Relaxed surfaces of CrV3C4 (Pm-3m)

Miller indices refer to the conventional cell with roughly a = 4.1 Å. A slab's termination, or an adsorbate's site, needn't be the most stable one. Unless it was free, the lattice is the bulk crystal's, which may come from another functional.

A (100) slab (12 C, 3 Cr and 9 V atoms, net moment 6 μB), relaxed in r2SCAN with the first 8 atoms held:
24
Lattice="4.1469 0 0 0 4.1469 0 0 0 24.9272" pbc="T T F"
Cr 0 0 11.427
C 2.073 0 11.427
C 0 2.073 11.427
V 2.073 2.073 11.427
C 0 0 13.5
V 2.073 0 13.5
V 0 2.073 13.5
C 2.073 2.073 13.5
C 2.073 0 7.244
C 0 2.073 7.244
Cr 0 0 7.354
V 2.073 2.073 7.404
C 0 0 9.339
C 2.073 2.073 9.334
V 2.073 0 9.394
V 0 2.073 9.394
Cr 0 0 15.532
V 2.073 2.073 15.537
C 2.073 0 15.609
C 0 2.073 15.609
V 2.073 0 17.514
V 0 2.073 17.514
C 0 0 17.719
C 2.073 2.073 17.657
